Relaxed structures: P63mc BeO(11-20) on R-3m Sb2Te2Se(0001)

3 cells of BeO(11-20) on 4 of Sb2Te2Se(0001), with [0001] along [1-210]; the film is strained by +4.1% and −3.8% in the plane and −0.1% along its normal. The learned potential PET-MAD placed the film on the substrate, for up to three pairs of terminations. DFT then relaxed up to 6 Å on each side of the interface, with the rest of the substrate held and the rest of the film rigid, and the same atoms of each slab alone.

The interface (72 Be, 72 O, 24 Sb, 12 Se and 24 Te atoms), relaxed in r2SCAN+rVV10:
204
Lattice="4.1991 0 0 0 14.546 0 0 0 60.48" pbc="T T F"
Te 0.005 -0.001 7.667
Te 2.104 3.635 7.667
Te 0.005 7.272 7.667
Te 2.104 10.908 7.667
Sb 2.103 1.214 9.391
Sb 0.004 4.85 9.391
Sb 2.103 8.486 9.391
Sb 0.004 12.123 9.391
Se 0.006 2.427 11.187
Se 2.105 6.063 11.187
Se 0.006 9.7 11.187
Se 2.105 13.336 11.187
Sb 0 0 12.981
Sb 2.1 3.636 12.981
Sb 0 7.273 12.981
Sb 2.1 10.909 12.981
Te 2.1 1.212 14.715
Te 0 4.849 14.715
Te 2.1 8.485 14.715
Te 0 12.122 14.715
Te 0 2.424 17.824
Te 2.1 6.061 17.824
Te 0 9.697 17.824
Te 2.1 13.334 17.824
Sb 0 0 19.559
Sb 2.1 3.636 19.559
Sb 0 7.273 19.559
Sb 2.1 10.909 19.559
Se 2.1 1.212 21.34
Se 0 4.849 21.34
Se 2.1 8.485 21.34
Se 0 12.122 21.34
Sb 0 2.424 23.121
Sb 2.1 6.061 23.121
Sb 0 9.697 23.121
Sb 2.1 13.334 23.121
Te 0 0 24.856
Te 2.1 3.636 24.856
Te 0 7.273 24.856
Te 2.1 10.909 24.856
Te 2.1 1.212 27.965
Te 0 4.849 27.965
Te 2.1 8.485 27.965
Te 0 12.122 27.965
Sb 0 2.424 29.699
Sb 2.1 6.061 29.699
Sb 0 9.697 29.699
Sb 2.1 13.334 29.699
Se 0.015 0.007 31.458
Se 2.099 3.655 31.512
Se 4.184 7.27 31.506
Se 2.097 10.9 31.453
Sb 2.078 1.2 33.238
Sb 4.186 12.1 33.236
Sb 0.013 4.851 33.295
Sb 2.121 8.475 33.291
Te 0.013 2.388 34.985
Te 2.106 6.095 35.041
Te 4.189 9.735 35.004
Te 2.09 13.307 34.951
O 3.858 7.991 38.141
O 1.759 9.534 38.137
O 3.857 12.859 38.139
O 3.849 3.157 38.169
O 1.751 4.687 38.154
O 1.756 14.403 38.156
Be 1.147 3.284 38.333
Be 3.245 4.56 38.332
Be 1.154 8.129 38.312
Be 3.257 9.405 38.296
Be 1.154 12.991 38.309
Be 3.251 14.263 38.325
Be 1.245 0.71 39.41
O 3.83 0.705 39.441
O 1.728 2.295 39.444
Be 3.342 2.29 39.415
Be 1.243 5.557 39.404
O 3.828 5.552 39.438
O 1.731 7.142 39.432
Be 3.346 7.139 39.399
Be 1.249 10.403 39.388
O 3.832 10.398 39.419
O 1.732 11.994 39.422
Be 3.348 11.986 39.389
Be 1.242 3.119 40.821
O 3.826 3.126 40.806
O 1.727 4.722 40.801
Be 3.342 4.729 40.819
Be 1.245 7.968 40.811
O 3.828 7.974 40.794
O 1.729 9.572 40.791
Be 3.345 9.578 40.805
Be 1.245 12.813 40.809
O 3.828 12.82 40.792
O 1.728 14.417 40.801
Be 3.343 14.423 40.817
Be 1.246 0.689 42.138
O 3.83 0.706 42.139
O 1.73 2.289 42.14
Be 3.345 2.305 42.14
Be 1.246 5.542 42.137
O 3.829 5.557 42.139
O 1.73 7.141 42.136
Be 3.346 7.158 42.134
Be 1.247 10.387 42.132
O 3.83 10.403 42.133
O 1.73 11.988 42.135
Be 3.347 12.003 42.133
Be 1.246 3.116 43.479
O 3.829 3.13 43.479
O 1.729 4.716 43.479
Be 3.345 4.73 43.479
Be 1.246 7.965 43.479
O 3.829 7.978 43.479
O 1.729 9.565 43.479
Be 3.345 9.579 43.479
Be 1.246 12.813 43.479
O 3.829 12.827 43.479
O 1.729 14.414 43.479
Be 3.345 14.427 43.479
Be 1.246 0.692 44.822
O 3.829 0.705 44.823
O 1.729 2.292 44.822
Be 3.345 2.306 44.823
Be 1.246 5.54 44.822
O 3.829 5.554 44.823
O 1.729 7.141 44.822
Be 3.345 7.154 44.823
Be 1.246 10.389 44.822
O 3.829 10.402 44.823
O 1.729 11.989 44.822
Be 3.345 12.003 44.823
Be 1.246 3.116 46.166
O 3.829 3.13 46.166
O 1.729 4.716 46.166
Be 3.345 4.73 46.166
Be 1.246 7.965 46.166
O 3.829 7.978 46.166
O 1.729 9.565 46.166
Be 3.345 9.579 46.166
Be 1.246 12.813 46.166
O 3.829 12.827 46.166
O 1.729 14.414 46.166
Be 3.345 14.427 46.166
Be 1.246 0.692 47.509
O 3.829 0.705 47.51
O 1.729 2.292 47.51
Be 3.345 2.306 47.51
Be 1.246 5.54 47.509
O 3.829 5.554 47.51
O 1.729 7.141 47.51
Be 3.345 7.154 47.51
Be 1.246 10.389 47.509
O 3.829 10.402 47.51
O 1.729 11.989 47.51
Be 3.345 12.003 47.51
Be 1.246 3.116 48.853
O 3.829 3.13 48.853
O 1.729 4.716 48.853
Be 3.345 4.73 48.853
Be 1.246 7.965 48.853
O 3.829 7.978 48.853
O 1.729 9.565 48.853
Be 3.345 9.579 48.853
Be 1.246 12.813 48.853
O 3.829 12.827 48.853
O 1.729 14.414 48.853
Be 3.345 14.427 48.853
Be 1.242 0.696 50.171
O 3.829 0.7 50.188
O 1.73 2.296 50.187
Be 3.342 2.301 50.171
Be 1.242 5.545 50.171
O 3.829 5.549 50.188
O 1.73 7.145 50.187
Be 3.342 7.15 50.171
Be 1.242 10.394 50.171
O 3.829 10.397 50.188
O 1.73 11.993 50.187
Be 3.342 11.998 50.171
O 3.833 3.124 51.546
O 1.733 4.72 51.545
O 3.833 7.973 51.546
O 1.733 9.569 51.545
O 3.833 12.822 51.546
O 1.733 14.418 51.545
Be 1.247 3.134 51.578
Be 3.346 4.711 51.579
Be 1.247 7.983 51.578
Be 3.346 9.56 51.579
Be 1.247 12.831 51.578
Be 3.346 14.409 51.579
Be 1.151 0.872 52.649
Be 1.151 5.721 52.649
Be 1.151 10.569 52.649
Be 3.252 2.127 52.651
Be 3.252 6.975 52.651
Be 3.252 11.824 52.651
O 3.858 0.724 52.835
O 1.758 2.275 52.835
O 3.858 5.573 52.835
O 1.758 7.123 52.835
O 3.858 10.422 52.835
O 1.758 11.972 52.835

The strained slab of P63mc BeO(11-20) alone (72 Be and 72 O atoms), relaxed in r2SCAN+rVV10:
144
Lattice="4.1991 0 0 0 14.546 0 0 0 28" pbc="T T F"
O 3.857 3.15 6.653
O 1.757 4.692 6.653
O 3.857 7.999 6.653
O 1.757 9.541 6.653
O 3.857 12.848 6.653
O 1.757 14.39 6.653
Be 1.15 3.29 6.828
Be 3.249 4.552 6.828
Be 1.15 8.139 6.828
Be 3.249 9.401 6.828
Be 1.15 12.988 6.828
Be 3.249 14.249 6.827
Be 1.248 0.707 7.902
O 3.831 0.699 7.939
O 1.732 2.294 7.939
Be 3.347 2.287 7.902
O 3.831 5.548 7.939
Be 1.248 5.555 7.902
O 1.732 7.143 7.939
Be 3.347 7.136 7.902
Be 1.248 10.404 7.902
O 3.831 10.397 7.939
O 1.732 11.992 7.939
Be 3.347 11.985 7.902
Be 1.245 3.116 9.318
O 3.829 3.123 9.303
O 1.729 4.719 9.303
Be 3.345 4.726 9.318
Be 1.245 7.965 9.318
O 3.829 7.972 9.303
O 1.73 9.568 9.303
Be 3.345 9.575 9.318
Be 1.245 12.813 9.318
O 3.829 12.821 9.303
O 1.729 14.416 9.303
Be 3.345 14.424 9.317
Be 1.247 0.689 10.638
O 3.831 0.705 10.642
O 1.732 2.288 10.642
Be 3.347 2.304 10.638
Be 1.247 5.538 10.638
O 3.831 5.554 10.642
O 1.732 7.137 10.642
Be 3.347 7.153 10.638
Be 1.247 10.386 10.637
O 3.831 10.402 10.643
O 1.732 11.986 10.643
Be 3.347 12.002 10.638
Be 1.246 3.114 11.982
O 3.829 3.128 11.982
O 1.729 4.715 11.982
Be 3.345 4.728 11.982
Be 1.246 7.963 11.982
O 3.829 7.976 11.982
O 1.729 9.563 11.982
Be 3.345 9.577 11.982
Be 1.246 12.812 11.982
O 3.829 12.825 11.982
O 1.729 14.412 11.982
Be 3.345 14.426 11.982
Be 1.246 0.69 13.325
O 3.829 0.703 13.325
O 1.729 2.29 13.325
Be 3.345 2.304 13.325
Be 1.246 5.538 13.325
O 3.829 5.552 13.325
O 1.729 7.139 13.325
Be 3.345 7.153 13.325
Be 1.246 10.387 13.325
O 3.829 10.401 13.325
O 1.729 11.988 13.325
Be 3.345 12.001 13.325
Be 1.246 3.114 14.669
O 3.829 3.128 14.669
O 1.729 4.715 14.669
Be 3.345 4.728 14.669
Be 1.246 7.963 14.669
O 3.829 7.976 14.669
O 1.729 9.563 14.669
Be 3.345 9.577 14.669
Be 1.246 12.812 14.669
O 3.829 12.825 14.669
O 1.729 14.412 14.669
Be 3.345 14.426 14.669
Be 1.246 0.69 16.012
O 3.829 0.703 16.012
O 1.729 2.29 16.012
Be 3.345 2.304 16.012
Be 1.246 5.538 16.012
O 3.829 5.552 16.012
O 1.729 7.139 16.012
Be 3.345 7.153 16.012
Be 1.246 10.387 16.012
O 3.829 10.401 16.012
O 1.729 11.988 16.012
Be 3.345 12.001 16.012
Be 1.246 3.114 17.356
O 3.829 3.128 17.356
O 1.729 4.715 17.356
Be 3.345 4.728 17.356
Be 1.246 7.963 17.356
O 3.829 7.976 17.356
O 1.729 9.563 17.356
Be 3.345 9.577 17.356
Be 1.246 12.812 17.356
O 3.829 12.825 17.356
O 1.729 14.412 17.356
Be 3.345 14.426 17.356
Be 1.243 0.695 18.674
O 3.829 0.698 18.691
O 1.73 2.294 18.69
Be 3.342 2.299 18.674
Be 1.243 5.543 18.674
O 3.829 5.547 18.691
O 1.73 7.143 18.69
Be 3.342 7.148 18.674
Be 1.243 10.392 18.674
O 3.829 10.396 18.691
O 1.73 11.992 18.69
Be 3.342 11.997 18.674
O 3.833 3.123 20.049
O 1.733 4.718 20.048
O 3.833 7.971 20.049
O 1.733 9.567 20.048
O 3.833 12.82 20.049
O 1.733 14.416 20.048
Be 1.247 3.132 20.081
Be 3.346 4.709 20.082
Be 1.247 7.981 20.081
Be 3.346 9.558 20.082
Be 1.247 12.829 20.081
Be 3.346 14.407 20.082
Be 1.151 0.87 21.152
Be 3.252 2.125 21.154
Be 1.151 5.719 21.152
Be 3.252 6.973 21.154
Be 1.151 10.568 21.152
Be 3.252 11.822 21.154
O 3.858 0.723 21.337
O 1.758 2.273 21.338
O 3.858 5.571 21.337
O 1.758 7.122 21.338
O 3.858 10.42 21.337
O 1.758 11.97 21.338
